Relaxed point defects in MgAl2Te2Se2 (R-3m)

Each is one defect in a periodic cell, named by the atoms that it adds and removes. Nearby atoms may have rearranged, and its site needn't be the most stable one. Unless it was free, the lattice is the bulk crystal's, which may come from another functional.

One Se vacancy (Al14Mg7Se13Te14, charge +2), loosely relaxed in r2SCAN+rVV10:
48
Lattice="-10.2202 3.5404 0 -2.044 10.6211 0 -2.044 -1.1801 -13.4179" pbc="T T T"
Mg -12.046 2.47 -13.118
Mg -6.122 5.664 -13.127
Mg -8.356 9.564 -13.148
Se -12.251 7.085 -12.083
Se -8.113 7.121 -12.118
Se -4.051 -0.069 -12.049
Se -6.108 3.36 -11.974
Se -4.132 7.113 -12.031
Se -10.361 10.688 -11.982
Se -10.088 3.637 -11.923
Al -12.233 7.082 -9.782
Al -8.147 7.094 -9.796
Al -6.115 3.499 -9.674
Al -4.088 7.007 -9.709
Al -10.241 10.635 -9.683
Al -6.165 10.639 -9.726
Al -10.1 3.594 -9.616
Te -4.034 2.358 -8.505
Te -6.162 5.884 -8.509
Te -10.19 5.97 -8.495
Te -12.268 9.41 -8.486
Te -8.18 9.421 -8.522
Te -4.065 9.43 -8.46
Te -8.134 2.329 -8.392
Al -4.121 9.446 -5.44
Te -6.327 10.744 -5.081
Te -10.074 3.639 -5.031
Te -4.117 6.899 -5.035
Te -2.053 3.557 -4.867
Te -8.198 7.09 -4.876
Te -10.24 10.625 -4.871
Te -6.146 3.551 -4.812
Al -8.184 9.424 -3.657
Al -8.204 2.333 -3.623
Al -4.074 2.375 -3.631
Al -10.266 5.917 -3.639
Al -6.189 5.922 -3.62
Al -2.052 5.93 -3.637
Se -8.104 9.48 -1.36
Se -4.052 2.284 -1.328
Se -10.222 5.824 -1.338
Se -6.092 5.933 -1.32
Se -2.103 5.949 -1.335
Se -10.307 12.988 -1.318
Mg -6.137 3.532 -0.028
Mg -2.005 3.525 -0.018
Mg -8.172 7.113 -0.029
Mg -10.238 10.602 -0.013

One Se vacancy (Al14Mg7Se13Te14, charge +1, atomic moments summing to 0.4 μB), relaxed in r2SCAN+rVV10:
48
Lattice="-10.2202 3.5404 0 -2.044 10.6211 0 -2.044 -1.1801 -13.4179" pbc="T T T"
Mg -6.14 5.646 -13.158
Mg -8.39 9.574 -13.181
Mg -12.039 2.479 -13.142
Se -4.082 -0.07 -12.126
Se -12.26 7.09 -12.058
Se -8.114 7.13 -12.113
Se -4.151 7.1 -12.087
Se -6.115 3.36 -11.964
Se -10.373 10.693 -11.968
Se -10.08 3.643 -11.938
Al -4.1 7.038 -9.767
Al -12.243 7.089 -9.758
Al -8.156 7.094 -9.79
Al -6.156 10.633 -9.808
Al -6.124 3.5 -9.662
Al -10.249 10.64 -9.669
Al -10.141 3.58 -9.636
Te -4.109 9.439 -8.592
Te -4.044 2.333 -8.516
Te -6.151 5.893 -8.522
Te -10.197 5.96 -8.494
Te -12.301 9.429 -8.492
Te -8.169 9.436 -8.545
Te -8.157 2.342 -8.388
Al -4.026 9.394 -5.432
Te -6.285 10.739 -5.025
Te -10.014 3.706 -4.927
Te -4.146 6.817 -4.935
Te -6.146 3.509 -4.802
Te -1.996 3.521 -4.844
Te -8.152 7.15 -4.84
Te -10.276 10.622 -4.845
Al -8.161 9.494 -3.658
Al -8.194 2.342 -3.621
Al -4.054 2.355 -3.65
Al -10.179 5.947 -3.604
Al -6.194 5.868 -3.602
Al -2.072 5.874 -3.636
Se -4.062 2.305 -1.338
Se -10.21 5.861 -1.301
Se -6.122 5.927 -1.296
Se -2.101 5.928 -1.327
Se -8.123 9.489 -1.347
Se -10.293 12.98 -1.31
Mg -6.139 3.531 -0.036
Mg -2.016 3.534 -0.026
Mg -8.179 7.124 -0.013
Mg -10.246 10.599 -0.02

One Te vacancy (Al14Mg7Se14Te13, charge +2), loosely relaxed in r2SCAN+rVV10:
48
Lattice="-10.2202 3.5404 0 -2.044 10.6211 0 -2.044 -1.1801 -13.4179" pbc="T T T"
Se -4.04 -0.028 -12.094
Se -10.281 3.519 -12.075
Se -4.081 7.147 -12.068
Se -12.284 7.084 -12.03
Se -8.168 7.076 -12.032
Se -10.215 10.637 -12.032
Se -6.142 3.542 -11.917
Al -4.616 0.329 -9.97
Al -9.638 3.859 -9.965
Al -4.075 6.405 -9.965
Al -8.122 7.145 -9.751
Al -10.27 10.601 -9.751
Al -12.203 7.02 -9.75
Al -6.125 3.521 -9.617
Te -12.263 9.385 -8.455
Te -8.162 9.476 -8.453
Te -8.221 2.317 -8.421
Te -4.029 2.318 -8.421
Te -10.159 5.906 -8.447
Te -6.116 5.927 -8.418
Te -10.243 3.545 -4.903
Te -6.135 3.554 -4.879
Te -2.058 3.554 -4.88
Te -8.171 7.092 -4.882
Te -4.094 7.089 -4.885
Te -10.237 10.619 -4.877
Te -6.137 10.637 -4.891
Al -8.196 2.367 -3.686
Al -10.232 5.905 -3.688
Al -4.109 9.444 -3.674
Al -8.182 9.45 -3.662
Al -4.102 2.366 -3.648
Al -6.137 5.907 -3.644
Al -2.07 5.906 -3.639
Se -10.224 5.935 -1.377
Se -8.184 9.445 -1.353
Se -4.12 9.428 -1.364
Se -10.205 12.971 -1.374
Se -4.098 2.374 -1.337
Se -6.129 5.904 -1.331
Se -2.057 5.898 -1.327
Mg -10.227 3.549 -0.275
Mg -6.131 3.549 -0.03
Mg -2.06 3.548 -0.032
Mg -8.18 7.097 -0.038
Mg -4.094 7.076 -0.023
Mg -10.215 10.62 -0.038
Mg -6.152 10.623 -0.045

One Te vacancy (Al14Mg7Se14Te13, charge -2), loosely relaxed in r2SCAN+rVV10:
48
Lattice="-10.2202 3.5404 0 -2.044 10.6211 0 -2.044 -1.1801 -13.4179" pbc="T T T"
Mg -12.221 2.36 -13.407
Mg -8.141 2.351 -13.363
Mg -10.207 5.896 -13.39
Mg -6.093 5.903 -13.376
Mg -12.251 9.44 -13.364
Mg -4.027 2.307 -13.311
Mg -8.093 9.422 -13.297
Se -10.168 3.577 -12.102
Se -4.081 7.077 -12.081
Se -3.955 -0.062 -12.007
Se -6.098 3.51 -12.043
Se -12.248 7.111 -12.024
Se -8.156 7.051 -12.036
Se -10.189 10.603 -12.042
Al -10.768 3.695 -9.802
Al -4.487 7.507 -9.771
Al -5.217 10.118 -9.769
Al -6.201 3.397 -9.713
Al -8.218 7.126 -9.7
Al -12.417 7.224 -9.687
Al -10.241 10.63 -9.7
Te -4.064 2.132 -8.642
Te -8.435 2.421 -8.625
Te -8.074 9.493 -8.604
Te -12.489 9.681 -8.619
Te -6.22 5.791 -8.541
Te -10.318 6.068 -8.522
Te -10.228 3.54 -4.932
Te -6.112 3.526 -4.905
Te -2.057 3.549 -4.928
Te -8.159 7.089 -4.926
Te -4.079 7.09 -4.934
Te -10.214 10.609 -4.922
Te -6.125 10.627 -4.922
Al -8.182 2.351 -3.681
Al -10.225 5.914 -3.698
Al -6.125 5.897 -3.675
Al -2.049 5.902 -3.664
Al -8.173 9.436 -3.657
Al -4.099 9.436 -3.672
Al -4.073 2.348 -3.635
Se -10.198 5.913 -1.411
Se -6.097 5.897 -1.384
Se -2.026 5.872 -1.373
Se -8.147 9.444 -1.363
Se -4.072 9.43 -1.39
Se -10.183 12.968 -1.391
Se -4.044 2.331 -1.338

One Te vacancy (Al14Mg7Se14Te13, charge +1, atomic moments summing to 0.4 μB), relaxed in r2SCAN+rVV10:
48
Lattice="-10.2202 3.5404 0 -2.044 10.6211 0 -2.044 -1.1801 -13.4179" pbc="T T T"
Se -4.044 -0.038 -12.093
Se -10.271 3.51 -12.062
Se -4.073 7.12 -12.067
Se -8.164 7.05 -12.009
Se -12.269 7.068 -12.038
Se -10.213 10.63 -12.039
Se -6.123 3.514 -11.938
Al -9.135 4.136 -10.182
Al -4.676 0.379 -9.987
Al -4.096 6.407 -9.944
Al -12.225 6.991 -9.744
Al -8.183 7.082 -9.706
Al -10.288 10.626 -9.745
Al -6.347 3.603 -9.623
Te -4.127 2.384 -8.481
Te -12.268 9.368 -8.471
Te -8.179 9.479 -8.496
Te -8.332 2.267 -8.404
Te -10.215 5.883 -8.447
Te -6.116 5.989 -8.385
Te -10.242 3.537 -4.902
Te -6.138 3.55 -4.884
Te -2.063 3.549 -4.88
Te -8.174 7.09 -4.892
Te -4.08 7.093 -4.884
Te -10.226 10.605 -4.868
Te -6.134 10.632 -4.869
Al -8.196 2.36 -3.686
Al -10.232 5.897 -3.696
Al -6.132 5.908 -3.662
Al -4.102 9.442 -3.653
Al -4.107 2.368 -3.636
Al -2.063 5.899 -3.636
Al -8.178 9.438 -3.643
Se -10.222 5.915 -1.391
Se -6.111 5.908 -1.36
Se -10.204 12.949 -1.379
Se -4.115 2.376 -1.331
Se -2.049 5.885 -1.329
Se -8.172 9.409 -1.338
Se -4.099 9.428 -1.345
Mg -10.19 3.55 -0.219
Mg -2.043 3.524 -0.022
Mg -6.167 3.577 -0.007
Mg -8.166 7.031 -0.006
Mg -4.087 7.056 0
Mg -10.2 10.597 -0.015
Mg -6.151 10.617 -0.023

One Te vacancy (Al14Mg7Se14Te13, charge -1, atomic moments summing to 0.4 μB), relaxed in r2SCAN+rVV10:
48
Lattice="-10.2202 3.5404 0 -2.044 10.6211 0 -2.044 -1.1801 -13.4179" pbc="T T T"
Mg -8.15 2.342 -13.386
Mg -4.05 2.338 -13.355
Mg -10.225 5.902 -13.397
Mg -6.123 5.901 -13.39
Mg -12.247 9.448 -13.39
Mg -8.124 9.416 -13.348
Se -10.219 3.555 -12.072
Se -4.093 7.107 -12.075
Se -3.998 -0.043 -12.032
Se -6.116 3.519 -12.048
Se -8.176 7.049 -12.04
Se -12.267 7.121 -12.034
Se -10.185 10.607 -12.049
Al -10.672 3.594 -9.78
Al -4.328 7.474 -9.78
Al -5.437 10.209 -9.774
Al -6.17 3.434 -9.733
Al -8.212 7.071 -9.717
Al -12.387 7.209 -9.712
Al -10.18 10.645 -9.727
Te -4.05 2.155 -8.613
Te -8.375 2.413 -8.586
Te -6.141 5.848 -8.552
Te -8.018 9.454 -8.602
Te -12.398 9.658 -8.598
Te -10.328 5.995 -8.522
Te -10.229 3.541 -4.912
Te -6.119 3.531 -4.894
Te -2.054 3.556 -4.913
Te -8.166 7.083 -4.914
Te -4.089 7.084 -4.903
Te -10.216 10.612 -4.905
Te -6.126 10.627 -4.911
Al -8.181 2.352 -3.674
Al -10.229 5.913 -3.688
Al -6.139 5.893 -3.66
Al -2.05 5.906 -3.652
Al -8.174 9.434 -3.66
Al -4.103 9.437 -3.669
Al -4.075 2.353 -3.642
Se -10.209 5.92 -1.395
Se -6.124 5.889 -1.361
Se -2.037 5.894 -1.355
Se -8.158 9.442 -1.361
Se -4.088 9.424 -1.381
Se -10.198 12.977 -1.378
Se -4.054 2.337 -1.343
Mg -10.213 3.551 -0.036

One Mg vacancy (Al14Mg6Se14Te14, charge -2), relaxed in r2SCAN+rVV10:
48
Lattice="-10.2202 3.5404 0 -2.044 10.6211 0 -2.044 -1.1801 -13.4179" pbc="T T T"
Mg -4.051 2.299 -13.412
Mg -8.255 2.361 -13.411
Mg -6.095 5.97 -13.409
Mg -8.096 9.445 -13.415
Se -4.064 -0.005 -12.058
Se -10.236 3.531 -12.054
Se -6.129 3.54 -12.079
Se -12.257 7.104 -12.054
Se -8.193 7.075 -12.054
Se -4.086 7.106 -12.059
Se -10.198 10.605 -12.054
Al -10.182 3.543 -9.799
Al -6.115 3.533 -9.786
Al -12.24 7.079 -9.762
Al -8.16 7.073 -9.762
Al -4.071 7.056 -9.805
Al -10.198 10.611 -9.762
Al -6.127 10.623 -9.803
Te -8.152 2.344 -8.523
Te -4.076 2.361 -8.53
Te -10.206 5.894 -8.513
Te -6.126 5.883 -8.527
Te -12.248 9.433 -8.518
Te -8.164 9.425 -8.518
Te -4.073 9.43 -8.539
Te -2.059 3.548 -4.896
Te -10.231 3.551 -4.875
Te -6.143 3.555 -4.894
Te -8.182 7.1 -4.885
Te -4.099 7.088 -4.898
Te -10.229 10.62 -4.882
Te -6.154 10.637 -4.886
Al -6.147 5.909 -3.65
Al -2.065 5.902 -3.651
Al -8.18 2.357 -3.609
Al -4.108 2.371 -3.65
Al -10.236 5.924 -3.608
Al -8.192 9.449 -3.624
Al -4.123 9.439 -3.613
Se -4.111 2.378 -1.358
Se -10.223 5.875 -1.353
Se -6.116 5.909 -1.358
Se -2.052 5.879 -1.359
Se -4.072 9.452 -1.358
Se -10.243 12.99 -1.354
Se -8.18 9.442 -1.332
Mg -8.218 7.015 -0.004
Mg -10.258 10.688 -0.002

One Mg vacancy (Al14Mg6Se14Te14, charge -1, atomic moments summing to 0.6 μB), relaxed in r2SCAN+rVV10:
48
Lattice="-10.2202 3.5404 0 -2.044 10.6211 0 -2.044 -1.1801 -13.4179" pbc="T T T"
Mg -4.051 2.302 -13.41
Mg -8.238 2.401 -13.386
Mg -10.246 5.843 -13.407
Se -10.301 3.513 -12.058
Se -6.125 3.53 -12.066
Se -12.277 7.103 -12.054
Se -8.202 7.064 -12.054
Se -4.114 7.12 -12.061
Se -10.213 10.626 -12.062
Se -4.12 -0.015 -12.041
Al -10.195 3.546 -9.792
Al -6.122 3.529 -9.765
Al -12.25 7.071 -9.754
Al -8.173 7.068 -9.755
Al -4.085 7.06 -9.786
Al -10.213 10.615 -9.758
Al -6.133 10.61 -9.761
Te -8.168 2.346 -8.523
Te -4.082 2.353 -8.52
Te -10.218 5.891 -8.509
Te -6.135 5.884 -8.521
Te -12.26 9.43 -8.523
Te -8.182 9.42 -8.513
Te -4.08 9.426 -8.524
Te -10.228 3.556 -4.887
Te -6.124 3.56 -4.897
Te -2.045 3.552 -4.891
Te -8.174 7.099 -4.89
Te -4.089 7.091 -4.904
Te -10.224 10.628 -4.892
Te -6.14 10.637 -4.889
Al -8.175 2.372 -3.651
Al -4.092 2.368 -3.654
Al -6.135 5.914 -3.659
Al -2.057 5.911 -3.659
Al -10.222 5.922 -3.626
Al -4.113 9.436 -3.62
Al -8.185 9.454 -3.646
Se -4.095 2.358 -1.35
Se -10.195 5.862 -1.351
Se -6.106 5.919 -1.36
Se -2.031 5.88 -1.359
Se -4.007 9.469 -1.354
Se -10.188 12.998 -1.371
Se -8.183 9.453 -1.346
Mg -4.062 7.14 -0.006
Mg -6.07 10.583 -0.026
Mg -10.257 10.682 -0.002

One Al vacancy (Al13Mg7Se14Te14, charge -3), relaxed in r2SCAN+rVV10:
48
Lattice="-10.2202 3.5404 0 -2.044 10.6211 0 -2.044 -1.1801 -13.4179" pbc="T T T"
Se -6.131 3.591 -12.056
Se -10.162 10.599 -12.063
Se -4.086 0.043 -11.991
Se -10.249 3.507 -12.047
Se -12.256 7.083 -12.038
Se -8.199 7.059 -12.012
Se -4.047 7.062 -11.992
Al -10.213 3.523 -9.76
Al -6.121 3.542 -9.769
Al -10.195 10.604 -9.776
Al -12.246 7.077 -9.745
Al -8.175 7.069 -9.732
Al -4.068 7.071 -9.711
Al -6.112 10.624 -9.71
Te -8.164 2.337 -8.522
Te -4.087 2.376 -8.486
Te -10.223 5.872 -8.485
Te -6.135 5.887 -8.483
Te -12.231 9.428 -8.485
Te -8.171 9.428 -8.481
Te -4.073 9.431 -8.466
Te -10.263 3.537 -4.876
Te -4.107 7.111 -4.884
Te -6.126 10.628 -4.904
Te -6.15 3.544 -4.821
Te -2.033 3.529 -4.83
Te -8.18 7.111 -4.824
Te -10.263 10.624 -4.819
Al -4.105 2.267 -3.701
Al -8.286 2.416 -3.688
Al -10.218 5.802 -3.68
Al -6.06 5.949 -3.694
Al -2.171 5.936 -3.686
Al -8.106 9.52 -3.696
Se -4.092 2.359 -1.364
Se -6.129 5.894 -1.357
Se -2.045 5.891 -1.352
Se -8.182 9.449 -1.361
Se -4.084 9.447 -1.435
Se -10.218 12.988 -1.352
Se -10.21 5.906 -1.345
Mg -4.081 7.253 -0.141
Mg -5.985 10.539 -0.141
Mg -2.191 10.539 -0.126
Mg -6.127 3.54 -0.041
Mg -2.056 3.543 -0.043
Mg -8.166 7.069 -0.045
Mg -10.208 10.634 -0.045

One Al vacancy (Al13Mg7Se14Te14, charge -2, atomic moments summing to 0.6 μB), loosely relaxed in r2SCAN+rVV10:
48
Lattice="-10.2202 3.5404 0 -2.044 10.6211 0 -2.044 -1.1801 -13.4179" pbc="T T T"
Se -4.073 -0.085 -12.097
Se -10.176 10.566 -12.064
Se -10.248 3.482 -12.036
Se -6.118 3.497 -12.041
Se -12.252 7.043 -12.045
Se -8.182 7.042 -12.037
Se -4.054 7.049 -12.042
Al -6.106 3.505 -9.752
Al -12.225 7.046 -9.753
Al -4.054 7.057 -9.755
Al -10.198 10.593 -9.771
Al -6.102 10.561 -9.793
Al -10.201 3.505 -9.746
Al -8.165 7.051 -9.749
Te -8.155 2.319 -8.505
Te -4.058 2.307 -8.54
Te -10.202 5.862 -8.489
Te -6.107 5.871 -8.51
Te -12.243 9.407 -8.504
Te -8.16 9.411 -8.52
Te -4.077 9.402 -8.494
Te -6.201 10.738 -4.979
Te -10.26 3.643 -4.921
Te -6.118 3.683 -4.841
Te -2.085 3.666 -4.847
Te -8.174 7.179 -4.847
Te -10.292 10.704 -4.845
Te -4.126 7.545 -4.323
Al -4.119 2.339 -3.713
Al -8.276 2.518 -3.733
Al -10.236 5.906 -3.718
Al -8.136 9.59 -3.725
Al -6.127 6.023 -3.6
Al -2.132 6.017 -3.594
Se -4.085 9.267 -1.497
Se -4.092 2.32 -1.381
Se -10.211 5.868 -1.384
Se -8.194 9.418 -1.394
Se -10.195 12.958 -1.402
Se -6.166 5.838 -1.287
Se -2.009 5.828 -1.287
Mg -6.073 10.507 -0.182
Mg -2.089 10.51 -0.183
Mg -6.137 3.487 -0.008
Mg -2.037 3.464 -0.036
Mg -8.183 7.039 -0.016
Mg -4.081 7.089 -0.049
Mg -10.197 10.603 -0.032

One interstitial Se atom (Al14Mg7Se15Te14, charge -2), loosely relaxed in r2SCAN+rVV10:
50
Lattice="-10.2202 3.5404 0 -2.044 10.6211 0 -2.044 -1.1801 -13.4179" pbc="T T T"
Mg -8.182 2.353 -13.416
Mg -6.149 6.021 -13.236
Mg -4.204 9.33 -13.205
Mg -8.062 9.412 -13.25
Se -4.113 0.443 -12.129
Se -3.721 6.811 -12.117
Se -8.532 6.88 -12.132
Se -12.255 7.066 -12.104
Se -10.288 3.411 -12.041
Se -6.215 3.646 -12.044
Se -10.097 10.625 -12.047
Se -6.083 8.28 -10.843
Al -12.251 7.083 -9.794
Al -7.991 7.175 -9.828
Al -4.232 7.174 -9.802
Al -6.108 10.464 -9.816
Al -6.09 3.537 -9.727
Al -10.236 3.587 -9.721
Al -10.24 10.599 -9.727
Te -4.056 2.306 -8.588
Te -8.18 2.363 -8.565
Te -10.168 5.966 -8.594
Te -12.329 9.444 -8.583
Te -6.135 5.762 -8.361
Te -8.272 9.513 -8.395
Te -3.965 9.521 -8.338
Te -2.06 3.535 -4.955
Te -10.226 3.528 -4.887
Te -6.136 3.532 -4.948
Te -8.176 7.074 -4.943
Te -4.119 7.112 -4.905
Te -10.241 10.643 -4.928
Te -6.107 10.63 -4.904
Al -8.165 2.367 -3.654
Al -4.111 2.376 -3.673
Al -10.228 5.908 -3.699
Al -6.154 5.875 -3.675
Al -2.07 5.887 -3.717
Al -8.196 9.448 -3.719
Al -4.095 9.446 -3.61
Se -4.101 2.37 -1.389
Se -10.334 5.85 -1.418
Se -6.132 5.878 -1.388
Se -2.038 6.027 -1.436
Se -8.083 9.36 -1.439
Se -10.218 12.98 -1.371
Se -4.095 9.442 -1.301
Mg -2.108 3.78 -0.075
Mg -8.333 6.899 -0.064
Mg -9.988 10.547 -0.075

One interstitial Se atom (Al14Mg7Se15Te14, charge -1, atomic moments summing to 0.6 μB), loosely relaxed in r2SCAN+rVV10:
50
Lattice="-10.2202 3.5404 0 -2.044 10.6211 0 -2.044 -1.1801 -13.4179" pbc="T T T"
Mg -8.095 9.513 -13.359
Mg -6.087 5.958 -13.342
Mg -4.135 9.383 -13.296
Se -4.089 0.384 -12.15
Se -10.243 3.493 -12.063
Se -3.757 6.853 -12.134
Se -12.177 7.068 -12.103
Se -10.119 10.648 -12.05
Se -6.176 3.636 -12.042
Se -8.387 7.01 -12.019
Se -6.155 8.229 -10.727
Al -4.239 7.024 -9.815
Al -12.252 7.061 -9.795
Al -6.222 10.521 -9.833
Al -6.135 3.514 -9.727
Al -10.244 3.565 -9.747
Al -10.277 10.591 -9.739
Al -8.043 7.154 -9.623
Te -8.22 2.339 -8.555
Te -4.078 2.303 -8.595
Te -12.342 9.413 -8.574
Te -10.224 5.908 -8.534
Te -4.054 9.452 -8.476
Te -8.32 9.548 -8.35
Te -6.132 5.707 -8.306
Te -2.066 3.538 -4.963
Te -10.241 3.519 -4.897
Te -6.148 3.537 -4.929
Te -8.179 7.076 -4.927
Te -4.114 7.112 -4.9
Te -10.237 10.637 -4.909
Te -6.11 10.625 -4.901
Al -8.18 2.366 -3.659
Al -4.114 2.374 -3.691
Al -10.243 5.901 -3.717
Al -6.148 5.887 -3.673
Al -2.068 5.882 -3.721
Al -8.187 9.445 -3.709
Al -4.1 9.442 -3.608
Se -4.086 2.412 -1.403
Se -10.288 5.869 -1.429
Se -6.104 5.907 -1.373
Se -2.001 5.999 -1.434
Se -8.065 9.385 -1.414
Se -10.2 12.992 -1.371
Se -4.095 9.446 -1.296
Mg -2.056 3.744 -0.083
Mg -8.26 6.958 -0.114
Mg -10.009 10.57 -0.08
Mg -6.12 3.55 0.001

One interstitial Te atom (Al14Mg7Se14Te15, charge -2), relaxed in r2SCAN+rVV10:
50
Lattice="-10.2202 3.5404 0 -2.044 10.6211 0 -2.044 -1.1801 -13.4179" pbc="T T T"
Mg -4.186 2.406 -13.37
Mg -12.203 2.478 -13.376
Mg -8.157 2.425 -13.25
Mg -10.192 5.904 -13.266
Mg -6.163 5.932 -13.259
Mg -8.131 9.381 -13.348
Se -12.409 7.172 -12.216
Se -3.974 7.221 -12.187
Se -10.191 10.504 -12.179
Se -4.08 0.04 -12.001
Se -10.164 3.604 -11.906
Se -6.183 3.609 -11.887
Se -8.162 7.048 -11.902
Al -2.572 3.742 -9.943
Al -3.725 7.518 -9.911
Al -10.091 10.127 -9.901
Al -6.134 10.658 -9.676
Al -6.428 3.641 -9.497
Al -9.996 3.799 -9.511
Al -8.097 6.838 -9.508
Te -10.727 6.324 -8.896
Te -8.234 1.748 -8.794
Te -5.591 6.244 -8.783
Te -12.301 9.485 -8.634
Te -4.32 2.394 -8.488
Te -8.061 9.278 -8.47
Te -3.959 9.694 -8.484
Te -8.178 4.734 -7.742
Te -10.244 3.558 -4.858
Te -6.072 3.579 -4.891
Te -2.034 3.574 -4.889
Te -8.161 7.11 -4.884
Te -4.109 7.144 -4.923
Te -10.216 10.648 -4.894
Te -6.124 10.678 -4.862
Al -8.146 2.406 -3.684
Al -2.082 5.951 -3.677
Al -8.177 9.454 -3.655
Al -4.07 2.411 -3.598
Al -10.212 5.929 -3.638
Al -6.121 5.933 -3.626
Al -4.109 9.461 -3.604
Se -2.132 5.959 -1.39
Se -8.149 9.409 -1.373
Se -10.164 13.07 -1.395
Se -4.098 2.37 -1.305
Se -6.124 5.929 -1.331
Se -10.225 5.958 -1.343
Se -4.072 9.47 -1.313
Mg -10.22 10.663 -0.13

One interstitial Te atom (Al14Mg7Se14Te15, charge -1, atomic moments summing to 0.6 μB), loosely relaxed in r2SCAN+rVV10:
50
Lattice="-10.2202 3.5404 0 -2.044 10.6211 0 -2.044 -1.1801 -13.4179" pbc="T T T"
Mg -4.158 2.406 -13.374
Mg -12.232 2.459 -13.408
Mg -8.137 9.411 -13.372
Mg -8.159 2.436 -13.306
Mg -10.208 5.91 -13.336
Mg -6.166 5.93 -13.312
Se -12.372 7.154 -12.176
Se -3.993 7.21 -12.158
Se -10.201 10.536 -12.148
Se -4.085 0.035 -12.01
Se -10.184 3.61 -11.966
Se -8.181 7.066 -11.963
Se -6.184 3.612 -11.907
Al -2.475 3.644 -9.903
Al -3.73 7.547 -9.904
Al -10.198 10.149 -9.884
Al -6.179 10.655 -9.7
Al -10.062 3.774 -9.614
Al -8.123 6.938 -9.608
Al -6.388 3.625 -9.55
Te -8.331 1.842 -8.776
Te -5.674 6.275 -8.792
Te -10.615 6.236 -8.744
Te -12.363 9.428 -8.596
Te -4.308 2.379 -8.488
Te -8.141 9.345 -8.464
Te -4.011 9.701 -8.479
Te -7.984 4.681 -7.68
Te -10.223 3.555 -4.852
Te -2.025 3.571 -4.866
Te -8.147 7.122 -4.867
Te -4.087 7.136 -4.917
Te -10.21 10.647 -4.878
Te -6.109 10.67 -4.86
Te -6.034 3.557 -4.832
Al -8.134 2.399 -3.668
Al -2.069 5.946 -3.662
Al -8.164 9.469 -3.65
Al -4.038 2.384 -3.573
Al -10.201 5.927 -3.643
Al -6.104 5.935 -3.633
Al -4.096 9.455 -3.617
Se -2.114 5.955 -1.37
Se -8.155 9.43 -1.362
Se -10.173 13.066 -1.376
Se -4.092 2.375 -1.281
Se -6.126 5.939 -1.337
Se -10.231 5.954 -1.347
Se -4.073 9.467 -1.323
Mg -10.222 10.663 -0.114

One interstitial Mg atom (Al14Mg8Se14Te14, charge +2), relaxed in r2SCAN+rVV10:
50
Lattice="-10.2202 3.5404 0 -2.044 10.6211 0 -2.044 -1.1801 -13.4179" pbc="T T T"
Mg -8.229 2.302 -13.368
Mg -4.06 2.288 -13.373
Mg -12.211 2.427 -13.378
Mg -10.297 5.919 -13.371
Mg -12.192 9.432 -13.373
Mg -8.205 9.518 -13.375
Se -4.069 -0.04 -12.006
Se -10.193 3.575 -12.003
Se -12.301 7.095 -12.001
Se -8.271 7.147 -11.959
Se -3.97 7.147 -11.951
Se -10.221 10.62 -11.967
Se -6.135 3.39 -11.932
Mg -6.117 5.88 -11.655
Al -10.208 3.563 -9.696
Al -12.271 7.085 -9.695
Al -10.211 10.626 -9.66
Al -6.106 10.611 -9.701
Al -6.133 3.394 -9.604
Al -8.284 7.167 -9.63
Al -3.947 7.154 -9.622
Te -6.126 5.901 -8.584
Te -8.224 2.347 -8.406
Te -4.057 2.327 -8.423
Te -10.246 5.898 -8.432
Te -12.232 9.416 -8.402
Te -8.156 9.485 -8.415
Te -4.07 9.474 -8.418
Te -6.15 3.529 -4.912
Te -2.066 3.511 -4.908
Te -10.179 3.569 -4.921
Te -8.207 7.131 -4.927
Te -10.196 10.639 -4.893
Te -6.163 10.672 -4.907
Te -4.104 7.099 -4.749
Al -6.276 5.848 -3.704
Al -1.944 5.834 -3.699
Al -10.227 5.913 -3.669
Al -4.091 9.601 -3.722
Al -8.189 2.358 -3.632
Al -4.118 2.386 -3.625
Al -8.168 9.458 -3.631
Mg -4.106 7.11 -1.665
Se -6.254 5.845 -1.376
Se -1.951 5.842 -1.371
Se -10.221 5.91 -1.362
Se -4.087 9.6 -1.394
Se -4.109 2.409 -1.319
Se -8.143 9.437 -1.324
Se -10.248 12.955 -1.325

One interstitial Al atom (Al15Mg7Se14Te14, charge +3), relaxed in r2SCAN+rVV10:
50
Lattice="-10.2202 3.5404 0 -2.044 10.6211 0 -2.044 -1.1801 -13.4179" pbc="T T T"
Se -4.091 0.009 -12.019
Se -10.221 3.529 -12.013
Se -12.252 7.088 -12.011
Se -10.219 10.622 -11.973
Se -6.133 3.563 -11.917
Se -8.132 7.063 -11.933
Se -4.102 7.063 -11.926
Al -6.117 5.89 -11.447
Al -10.208 3.555 -9.706
Al -12.265 7.079 -9.704
Al -10.207 10.62 -9.664
Al -6.108 10.608 -9.713
Al -6.133 3.355 -9.569
Al -8.316 7.179 -9.588
Al -3.91 7.166 -9.579
Te -6.124 5.896 -8.608
Te -8.233 2.336 -8.399
Te -4.044 2.318 -8.419
Te -10.254 5.883 -8.422
Te -12.216 9.403 -8.39
Te -8.154 9.492 -8.406
Te -4.073 9.482 -8.412
Te -6.16 3.529 -4.902
Te -2.078 3.52 -4.922
Te -10.182 3.559 -4.935
Te -8.195 7.136 -4.941
Te -10.186 10.633 -4.878
Te -6.163 10.683 -4.891
Te -4.106 7.1 -4.738
Al -1.947 5.837 -3.704
Al -10.228 5.916 -3.719
Al -6.275 5.852 -3.708
Al -4.091 9.6 -3.727
Al -8.203 2.353 -3.633
Al -4.119 2.404 -3.625
Al -8.156 9.451 -3.626
Mg -4.109 7.113 -1.607
Se -6.257 5.835 -1.374
Se -10.223 5.913 -1.408
Se -1.942 5.852 -1.37
Se -4.098 9.609 -1.391
Se -4.11 2.466 -1.308
Se -8.098 9.412 -1.309
Se -10.291 12.93 -1.316
Mg -6.236 3.472 -0.011
Mg -1.97 3.498 -0.01
Mg -10.212 3.638 -0.018
Mg -8.259 7.044 -0.009
Mg -10.118 10.577 -0.009
Mg -6.149 10.754 -0.021
